Relaxed structures from a DFT study of the reaction NH3* + Cl* → NH2* + HCl* on Mo(110) precovered with 8.9 Cl per nm²

They can include metastable forms and reference structures, such as a clean host or a free molecule. Learned potentials proposed many of the starting structures, and made any amorphous part.

A slab (Cl10Mo64), relaxed in rev-vdW-DF2 with the first 32 atoms held:
74
Lattice="10.9074 0 0 -3.6358 10.2836 0 0 0 25" pbc="T T F"
Mo 0 0 6
Mo 2.727 0 6
Mo 5.454 0 6
Mo 8.181 0 6
Mo -0.909 2.571 6
Mo 1.818 2.571 6
Mo 4.545 2.571 6
Mo 7.272 2.571 6
Mo -1.818 5.142 6
Mo 0.909 5.142 6
Mo 3.636 5.142 6
Mo 6.363 5.142 6
Mo -2.727 7.713 6
Mo 0 7.713 6
Mo 2.727 7.713 6
Mo 5.454 7.713 6
Mo 0.909 1.285 8.226
Mo 3.636 1.285 8.226
Mo 6.363 1.285 8.226
Mo 9.089 1.285 8.226
Mo 0 3.856 8.226
Mo 2.727 3.856 8.226
Mo 5.454 3.856 8.226
Mo 8.181 3.856 8.226
Mo -0.909 6.427 8.226
Mo 1.818 6.427 8.226
Mo 4.545 6.427 8.226
Mo 7.272 6.427 8.226
Mo -1.818 8.998 8.226
Mo 0.909 8.998 8.226
Mo 3.636 8.998 8.226
Mo 6.363 8.998 8.226
Mo 8.17 0 10.434
Mo -0.901 2.566 10.357
Mo 0.906 5.152 10.435
Mo 3.626 5.163 10.439
Mo 2.71 7.725 10.361
Mo 5.431 7.715 10.439
Mo 2.721 0.004 10.533
Mo 5.465 0.01 10.469
Mo 1.829 2.587 10.469
Mo 4.558 2.56 10.503
Mo 7.291 2.562 10.502
Mo -1.803 5.126 10.502
Mo 6.395 5.119 10.494
Mo -2.712 7.704 10.503
Mo -0.005 7.699 10.469
Mo 7.261 10.268 10.469
Mo 9.168 1.46 12.53
Mo -0.139 3.723 12.53
Mo 1.939 6.543 12.549
Mo 3.569 8.849 12.549
Mo 5.351 3.933 12.591
Mo 7.167 6.498 12.591
Mo 6.358 9.042 12.65
Mo 0.973 1.238 12.73
Mo 3.652 1.296 12.656
Mo 2.682 3.847 12.651
Mo 4.65 6.354 12.661
Mo -1.822 8.978 12.656
Mo 0.899 9.006 12.66
Mo 6.437 1.23 12.755
Mo -0.831 6.374 12.754
Mo 8.13 3.892 12.909
Cl 8.141 0.016 14.35
Cl 0.893 5.167 14.346
Cl 4.913 0.346 14.611
Cl 2.396 2.289 14.619
Cl 9.663 2.809 14.64
Cl 6.401 3.124 14.638
Cl 8.279 5.777 14.639
Cl 3.424 7.223 14.61
Cl -0.503 8.104 14.611
Cl -3.18 9.83 14.62
